Relaxed structures from a DFT study of a vacancy of In in InP (F-43m)

They can include metastable forms and reference structures, such as a clean host or a free molecule. Learned potentials proposed many of the starting structures, and made any amorphous part.

A periodic cell (In107P108, net moment 1 μB), relaxed in HSE06:
215
Lattice="0 0 17.7201 0 17.7203 0 -17.7203 0 0" pbc="T T T"
In 0 5.897 0
In -11.809 11.805 0
In -14.751 14.749 0.028
In -5.902 17.717 0
P -1.502 4.423 1.449
P -10.337 1.476 1.473
P -4.43 1.498 1.45
P -13.293 4.43 1.473
P -7.386 4.431 1.471
P -16.247 7.383 1.473
P -10.338 7.382 1.474
P -4.433 7.382 1.471
P -13.29 10.332 1.473
P -7.384 10.334 1.474
P -1.48 10.335 1.472
P -16.241 13.276 1.479
P -10.334 13.286 1.473
P -4.434 13.291 1.473
P -13.276 16.237 1.48
P -7.388 16.243 1.473
P -16.148 1.574 1.572
P -1.579 16.155 1.567
In -11.814 2.952 2.947
In -5.904 2.955 2.939
In -14.772 5.908 2.948
In -8.86 5.905 2.949
In -2.958 5.899 2.939
In -5.907 8.856 2.949
In -2.956 11.812 2.946
In -5.913 14.768 2.949
In -8.86 0 2.951
In -2.991 0.044 2.957
In -0.051 2.983 2.955
In -11.814 8.856 2.951
In -0.004 8.856 2.95
In -14.762 11.802 2.958
In -8.859 11.809 2.951
In -17.693 14.75 2.969
In -11.804 14.757 2.959
In -14.746 17.687 2.974
P -13.285 1.479 4.435
P -7.382 1.479 4.423
P -1.487 1.481 4.436
P -16.247 4.43 4.427
P -10.339 4.429 4.427
P -4.434 4.43 4.425
P -13.292 7.38 4.428
P -7.385 7.382 4.428
P -1.483 7.378 4.422
P -16.247 10.332 4.43
P -10.338 10.334 4.428
P -4.431 10.336 4.426
P -13.289 13.286 4.431
P -7.384 13.288 4.428
P -1.481 13.285 4.432
P -16.24 16.237 4.444
P -10.334 16.243 4.43
P -4.437 16.243 4.43
In -5.914 0.004 5.908
In -0.006 0.003 5.908
In -14.773 2.952 5.906
In -8.859 2.952 5.904
In -2.964 2.96 5.912
In -11.815 5.904 5.905
In -5.908 5.905 5.905
In -0.008 5.909 5.906
In -14.769 8.856 5.906
In -8.861 8.857 5.905
In -2.955 8.856 5.903
In -11.813 11.809 5.907
In -5.907 11.811 5.905
In 0 11.805 5.911
In -14.761 14.757 5.916
In -8.859 14.764 5.907
In -2.956 14.769 5.906
In -11.807 17.716 5.913
P -16.247 1.476 7.383
P -10.334 1.477 7.386
P -4.434 1.476 7.384
P -13.293 4.428 7.381
P -7.384 4.428 7.382
P -1.48 4.431 7.384
P -16.246 7.382 7.382
P -10.339 7.381 7.381
P -4.431 7.381 7.382
P -13.292 10.334 7.382
P -7.384 10.335 7.381
P -1.48 10.331 7.385
P -16.247 13.286 7.385
P -10.338 13.288 7.382
P -4.431 13.289 7.381
P -13.29 16.243 7.385
P -7.386 16.242 7.383
P -1.48 16.244 7.382
In -14.769 0 8.86
In -8.855 0.002 8.865
In -2.954 0.003 8.863
In -11.816 2.952 8.861
In -5.908 2.953 8.864
In -0.007 2.951 8.863
In -14.771 5.905 8.86
In -8.861 5.905 8.859
In -2.956 5.905 8.864
In -11.815 8.857 8.859
In -5.908 8.857 8.859
In -0.006 8.852 8.865
In -14.769 11.809 8.86
In -8.861 11.811 8.859
In -2.956 11.812 8.861
In -11.813 14.764 8.86
In -5.908 14.767 8.86
In -0.004 14.766 8.86
P -13.297 1.479 10.338
P -7.376 1.473 10.344
P -1.48 1.476 10.341
P -16.249 4.431 10.334
P -10.338 4.428 10.336
P -4.429 4.426 10.339
P -13.292 7.382 10.335
P -7.384 7.381 10.335
P -1.476 7.372 10.345
P -16.246 10.334 10.335
P -10.339 10.335 10.335
P -4.431 10.334 10.336
P -13.292 13.288 10.336
P -7.385 13.288 10.335
P -1.483 13.293 10.338
P -16.247 16.243 10.332
P -10.337 16.242 10.334
P -4.434 16.245 10.333
In -11.812 0.004 11.806
In -5.89 0.004 11.83
In -14.781 2.955 11.816
In -8.856 2.953 11.812
In -2.956 2.952 11.829
In -11.815 5.905 11.812
In -5.906 5.904 11.813
In -0.009 5.885 11.831
In -14.771 8.856 11.813
In -8.861 8.857 11.812
In -2.956 8.853 11.812
In -11.815 11.811 11.813
In -5.908 11.811 11.812
In -0.008 11.811 11.808
In -14.771 14.768 11.807
In -8.86 14.767 11.812
In -2.959 14.777 11.816
In 0 17.717 11.818
P -16.27 1.498 13.29
P -10.336 1.476 13.286
P -4.408 1.465 13.312
P -13.295 4.43 13.286
P -7.381 4.426 13.291
P -1.467 4.401 13.315
P -16.249 7.382 13.286
P -10.338 7.381 13.289
P -4.428 7.377 13.291
P -13.294 10.336 13.289
P -7.384 10.333 13.289
P -1.479 10.333 13.286
P -16.247 13.291 13.286
P -10.339 13.289 13.288
P -4.434 13.291 13.286
P -13.29 16.243 13.283
P -7.386 16.245 13.286
P -1.504 16.268 13.29
In -14.763 0.045 14.729
In -0.05 14.765 14.733
In -8.857 0.003 14.765
In -11.808 2.96 14.756
In -5.891 2.952 14.764
In -14.782 5.899 14.762
In -8.856 5.905 14.763
In -2.955 5.886 14.765
In -11.817 8.856 14.764
In -5.907 8.852 14.764
In -0.007 8.853 14.766
In -14.774 11.812 14.764
In -8.859 11.812 14.764
In -2.963 11.806 14.757
In -11.814 14.769 14.763
In -5.904 14.777 14.761
In -2.865 0.087 14.855
In -0.089 2.856 14.857
P -16.152 16.154 16.14
P -13.284 1.481 16.233
P -7.379 1.476 16.24
P -16.271 4.423 16.217
P -10.336 4.431 16.24
P -13.298 7.378 16.237
P -7.375 7.372 16.244
P -1.479 7.375 16.24
P -16.248 10.335 16.24
P -10.335 10.331 16.24
P -4.433 10.333 16.24
P -13.287 13.285 16.238
P -7.382 13.293 16.237
P -1.485 13.283 16.235
P -10.337 16.244 16.24
P -4.43 16.268 16.216
P -4.405 4.401 16.253
P -1.284 1.275 16.436
In -2.863 2.856 17.631
In -11.812 0.003 17.714
In -14.765 2.983 17.669
In -8.857 2.951 17.713
In -11.814 5.909 17.712
In -5.889 5.885 17.711
In -14.77 8.856 17.716
In -8.855 8.852 17.714
In -2.954 8.853 17.713
In -5.912 11.811 17.712
In -0.006 11.81 17.714
In -8.86 14.766 17.716
In -2.987 14.765 17.67

A periodic cell (In107P108, charge -1, net moment 2 μB), relaxed in HSE06:
215
Lattice="0 0 17.7201 0 17.7203 0 -17.7203 0 0" pbc="T T T"
In -11.828 0.002 -0.002
In -5.897 0.002 0.004
In -8.862 2.952 0.001
In -11.838 5.889 0.008
In -0.002 5.874 0.002
In -14.774 8.853 0.005
In -8.862 8.852 0.001
In -11.813 11.814 0.005
In -0.002 11.822 0.002
In -14.745 14.781 0.045
In -8.862 14.77 0.001
In -14.875 2.863 0.085
P -16.404 1.27 1.32
P -10.344 1.481 1.478
P -4.422 1.501 1.453
P -13.318 4.406 1.467
P -7.385 4.434 1.475
P -1.47 4.39 1.467
P -16.248 7.374 1.476
P -10.346 7.378 1.474
P -4.422 7.375 1.478
P -13.292 10.335 1.477
P -7.383 10.335 1.478
P -1.476 10.339 1.475
P -16.239 13.29 1.484
P -10.339 13.294 1.481
P -4.429 13.301 1.472
P -7.387 16.249 1.476
P -13.292 16.271 1.508
P -1.559 16.174 1.56
In -17.638 2.863 2.849
In -14.83 0.103 2.893
In -5.897 2.955 2.94
In -2.932 5.876 2.93
In -5.899 8.856 2.949
In 0.001 8.853 2.949
In -2.948 11.823 2.948
In -8.865 0.008 2.952
In -2.964 0.058 2.962
In -11.829 2.96 2.954
In -14.77 5.89 2.954
In -8.861 5.908 2.951
In -11.816 8.857 2.954
In -14.764 11.812 2.96
In -8.86 11.815 2.953
In -17.679 14.782 2.978
In -11.818 14.78 2.956
In -5.907 14.777 2.951
P -13.292 1.478 4.431
P -7.381 1.483 4.426
P -1.455 1.5 4.422
P -16.257 4.406 4.405
P -10.338 4.434 4.429
P -4.428 4.431 4.426
P -13.294 7.382 4.429
P -7.382 7.386 4.429
P -1.479 7.375 4.422
P -16.246 10.335 4.431
P -10.338 10.338 4.43
P -4.426 10.342 4.425
P -13.29 13.294 4.434
P -7.381 13.293 4.429
P -1.473 13.297 4.431
P -10.335 16.248 4.435
P -16.215 16.271 4.432
P -4.429 16.252 4.428
In -11.821 0.007 5.903
In -5.908 0.008 5.907
In -0.005 0.002 5.896
In -14.769 2.96 5.895
In -8.861 2.956 5.904
In -2.941 2.956 5.897
In -17.716 5.889 5.886
In -11.817 5.907 5.907
In -5.903 5.905 5.902
In -14.77 8.857 5.908
In -8.86 8.861 5.906
In -2.949 8.856 5.898
In -11.816 11.815 5.908
In -5.905 11.814 5.904
In 0.001 11.814 5.91
In -14.768 14.78 5.906
In -8.861 14.771 5.907
In -2.952 14.776 5.906
P -16.246 1.481 7.379
P -10.339 1.481 7.385
P -4.427 1.484 7.381
P -13.295 4.434 7.386
P -7.384 4.434 7.383
P -1.476 4.434 7.384
P -16.249 7.377 7.377
P -10.339 7.386 7.385
P -4.429 7.386 7.381
P -13.293 10.338 7.386
P -7.384 10.339 7.383
P -1.478 10.334 7.384
P -16.243 13.294 7.384
P -10.338 13.293 7.385
P -4.43 13.293 7.381
P -13.289 16.248 7.389
P -7.385 16.247 7.384
P -1.478 16.249 7.386
In -14.772 0.008 8.859
In -8.862 0.008 8.861
In -2.953 0.008 8.864
In -11.819 2.956 8.862
In -5.905 2.957 8.861
In -0.002 2.952 8.861
In -14.773 5.908 8.862
In -8.862 5.907 8.861
In -2.952 5.908 8.861
In -11.818 8.86 8.863
In -5.907 8.86 8.86
In -0.002 8.852 8.862
In -14.771 11.815 8.863
In -8.862 11.815 8.861
In -2.954 11.815 8.86
In -11.817 14.771 8.863
In -5.908 14.771 8.86
In -0.002 14.77 8.861
P -13.298 1.483 10.342
P -7.385 1.481 10.338
P -1.479 1.481 10.343
P -16.249 4.434 10.339
P -10.341 4.434 10.34
P -4.43 4.434 10.337
P -13.295 7.386 10.342
P -7.386 7.386 10.338
P -1.474 7.378 10.345
P -16.246 10.335 10.34
P -10.341 10.339 10.34
P -4.431 10.338 10.337
P -13.295 13.294 10.342
P -7.386 13.292 10.337
P -1.482 13.294 10.339
P -16.247 16.249 10.336
P -10.339 16.247 10.338
P -4.436 16.248 10.334
In -11.816 0.009 11.815
In -5.904 0.008 11.82
In 0.001 0.002 11.827
In -14.784 2.955 11.826
In -8.863 2.957 11.818
In -2.955 2.961 11.828
In -11.822 5.905 11.821
In -5.908 5.907 11.816
In -0.009 5.89 11.836
In -14.775 8.856 11.825
In -8.864 8.86 11.817
In -2.955 8.857 11.815
In -11.819 11.814 11.819
In -5.909 11.815 11.815
In -0.006 11.815 11.814
In -14.773 14.777 11.817
In -8.864 14.771 11.816
In -2.957 14.781 11.817
P -16.271 1.501 13.302
P -10.343 1.484 13.296
P -4.432 1.478 13.291
P -13.297 4.431 13.296
P -7.387 4.434 13.294
P -1.468 4.407 13.315
P -16.246 7.375 13.301
P -10.342 7.386 13.294
P -4.43 7.382 13.294
P -13.298 10.342 13.298
P -7.386 10.337 13.292
P -1.478 10.335 13.292
P -16.252 13.301 13.295
P -10.342 13.293 13.294
P -4.435 13.294 13.289
P -7.39 16.248 13.288
P -13.296 16.253 13.295
P -1.511 16.274 13.291
In -0.051 14.785 14.746
In -8.86 0.008 14.771
In -14.761 0.058 14.759
In -2.891 0.111 14.833
In -11.827 2.956 14.782
In -5.895 2.961 14.768
In -14.793 5.876 14.792
In -8.863 5.908 14.772
In -2.955 5.89 14.769
In -11.825 8.855 14.774
In -5.908 8.856 14.769
In -0.005 8.853 14.774
In -14.776 11.823 14.775
In -8.864 11.815 14.77
In -2.961 11.811 14.763
In -11.818 14.776 14.771
In -5.906 14.781 14.766
In -0.093 2.864 14.873
P -7.38 1.481 16.245
P -10.34 4.434 16.248
P -13.302 7.375 16.245
P -7.378 7.378 16.249
P -1.476 7.374 16.247
P -16.248 10.339 16.247
P -10.34 10.334 16.245
P -4.432 10.335 16.246
P -7.385 13.294 16.242
P -1.485 13.289 16.239
P -16.163 16.173 16.164
P -10.337 16.249 16.246
P -4.432 16.274 16.212
P -13.302 1.5 16.268
P -16.256 4.39 16.254
P -4.408 4.407 16.256
P -13.292 13.297 16.251
P -1.315 1.271 16.408
In -2.851 2.864 17.631
In -5.888 5.89 17.715
In -2.95 8.853 17.718
In -5.909 11.816 17.718
In -2.977 14.786 17.673

A periodic cell (In107P108, charge -2, net moment 1 μB), relaxed in HSE06:
215
Lattice="0 0 17.7201 0 17.7203 0 -17.7203 0 0" pbc="T T T"
In -11.834 0 -0.001
In -5.873 -0.002 -0.001
In 0 5.885 -0.001
In -5.887 11.834 0.005
In -0.001 11.848 -0.002
In -2.851 14.871 0.083
P -1.302 16.426 1.331
P -1.509 4.418 1.448
P -13.302 16.213 1.449
P -10.337 1.471 1.471
P -4.402 1.471 1.472
P -13.302 4.419 1.462
P -7.381 4.424 1.476
P -16.25 7.383 1.47
P -10.339 7.382 1.473
P -4.434 7.385 1.472
P -13.298 10.341 1.475
P -7.379 10.342 1.47
P -1.477 10.345 1.472
P -16.25 13.322 1.47
P -10.336 13.287 1.472
P -4.406 13.315 1.462
P -7.377 16.243 1.472
P -16.165 1.556 1.555
In -11.824 2.941 2.941
In -5.884 2.93 2.93
In -0.067 2.949 2.949
In -14.78 5.895 2.94
In -8.861 5.898 2.946
In -2.955 5.895 2.937
In -11.824 8.86 2.945
In -5.908 8.86 2.948
In -0.007 8.865 2.946
In -14.792 11.839 2.928
In -8.861 11.813 2.948
In -2.957 11.829 2.949
In -11.825 14.767 2.937
In -5.893 14.763 2.949
In -0.102 14.834 2.86
In -2.892 17.621 2.863
In -8.856 17.714 2.947
In -14.77 17.659 2.95
P -1.51 1.449 4.42
P -13.299 1.463 4.421
P -7.381 1.476 4.424
P -16.259 4.419 4.418
P -10.345 4.423 4.422
P -4.433 4.426 4.426
P -13.299 7.375 4.421
P -7.387 7.38 4.426
P -1.482 7.38 4.423
P -16.245 10.341 4.422
P -10.342 10.333 4.426
P -4.432 10.336 4.427
P -13.296 13.288 4.424
P -7.385 13.288 4.427
P -1.472 13.295 4.42
P -16.271 16.213 4.418
P -10.34 16.238 4.424
P -4.428 16.248 4.422
In 0 0 5.886
In -14.779 2.941 5.896
In -8.861 2.947 5.898
In -2.955 2.938 5.896
In -11.82 5.901 5.9
In -5.906 5.901 5.901
In -0.007 5.903 5.902
In -14.775 8.86 5.896
In -8.863 8.858 5.902
In -2.954 8.861 5.903
In -11.821 11.815 5.899
In -5.906 11.815 5.905
In -0.008 11.821 5.894
In -14.783 14.767 5.895
In -8.86 14.766 5.903
In -2.956 14.764 5.89
In -11.816 17.714 5.904
In -5.901 17.713 5.896
P -16.249 1.471 7.383
P -10.338 1.473 7.382
P -4.434 1.472 7.385
P -13.298 4.423 7.375
P -7.387 4.426 7.38
P -1.482 4.424 7.381
P -16.247 7.382 7.381
P -10.341 7.379 7.379
P -4.432 7.381 7.382
P -13.294 10.333 7.378
P -7.386 10.335 7.382
P -1.478 10.338 7.383
P -16.248 13.287 7.384
P -10.339 13.288 7.381
P -4.43 13.29 7.385
P -13.296 16.238 7.38
P -7.383 16.242 7.383
P -1.478 16.242 7.376
In -11.822 2.947 8.859
In -5.907 2.949 8.861
In -0.006 2.947 8.865
In -14.774 5.898 8.859
In -8.862 5.903 8.858
In -2.954 5.904 8.861
In -11.818 8.858 8.857
In -5.905 8.861 8.861
In -0.004 8.862 8.862
In -14.772 11.813 8.859
In -8.86 11.815 8.86
In -2.95 11.82 8.865
In -11.817 14.766 8.86
In -5.9 14.771 8.865
In -0.003 14.772 8.862
In -14.773 17.714 8.864
In -8.857 17.717 8.863
In -2.948 17.718 8.863
P -13.296 1.476 10.339
P -7.378 1.47 10.342
P -1.477 1.472 10.344
P -16.244 4.424 10.339
P -10.34 4.426 10.333
P -4.431 4.427 10.337
P -13.294 7.38 10.333
P -7.385 7.382 10.335
P -1.477 7.383 10.339
P -16.25 10.342 10.341
P -10.338 10.335 10.334
P -4.43 10.338 10.339
P -13.293 13.288 10.335
P -7.382 13.29 10.338
P -1.479 13.297 10.345
P -16.248 16.243 10.343
P -10.337 16.242 10.337
P -4.423 16.241 10.345
In -5.886 0.005 11.833
In -0.001 -0.002 11.847
In -14.79 2.93 11.836
In -8.859 2.949 11.813
In -2.956 2.949 11.829
In -11.819 5.901 11.814
In -5.905 5.905 11.815
In -0.007 5.894 11.821
In -14.772 8.86 11.812
In -8.859 8.861 11.815
In -2.949 8.865 11.821
In -17.715 11.834 11.833
In -11.815 11.815 11.814
In -5.898 11.822 11.822
In -14.771 14.763 11.827
In -8.855 14.771 11.82
In -2.929 14.791 11.848
In -11.824 17.713 11.819
P -16.248 1.471 13.318
P -10.335 1.472 13.286
P -4.406 1.461 13.314
P -13.294 4.426 13.287
P -7.383 4.427 13.289
P -1.47 4.419 13.296
P -16.248 7.385 13.286
P -10.338 7.381 13.288
P -4.429 7.384 13.291
P -13.293 10.336 13.288
P -7.381 10.338 13.29
P -1.478 10.346 13.297
P -16.258 13.315 13.314
P -10.335 13.29 13.29
P -4.424 13.297 13.296
P -13.298 16.248 13.292
P -7.374 16.241 13.297
P -1.467 16.253 13.329
In -11.824 2.938 14.765
In -5.891 2.949 14.764
In -0.101 2.856 14.833
In -14.783 5.895 14.765
In -8.859 5.904 14.766
In -2.955 5.888 14.765
In -11.817 8.861 14.766
In -5.899 8.865 14.77
In -0.003 8.863 14.772
In -14.771 11.829 14.763
In -8.855 11.82 14.77
In -2.929 11.85 14.791
In -11.83 14.764 14.764
In -5.872 14.791 14.791
In -14.857 17.621 14.827
In -8.857 17.718 14.772
In -2.851 0.082 14.869
In -17.637 14.872 14.869
P -13.3 1.449 16.21
P -7.376 1.472 16.243
P -16.272 4.418 16.211
P -10.339 4.424 16.238
P -4.424 4.419 16.25
P -13.297 7.38 16.238
P -7.381 7.383 16.242
P -1.478 7.376 16.242
P -16.248 10.345 16.242
P -10.337 10.338 16.242
P -4.423 10.346 16.241
P -13.3 13.296 16.248
P -7.375 13.297 16.241
P -10.344 16.242 16.242
P -1.467 13.332 16.253
P -4.39 16.253 16.253
P -1.295 1.321 16.424
P -16.389 16.426 16.418
In -2.886 2.856 17.619
In -14.86 14.834 17.618
In -14.771 2.949 17.653
In -8.855 2.947 17.713
In -11.817 5.903 17.713
In -5.899 5.894 17.712
In -14.774 8.865 17.713
In -8.858 8.862 17.716
In -2.948 8.863 17.717
In -11.826 11.821 17.712
In -8.858 14.772 17.717
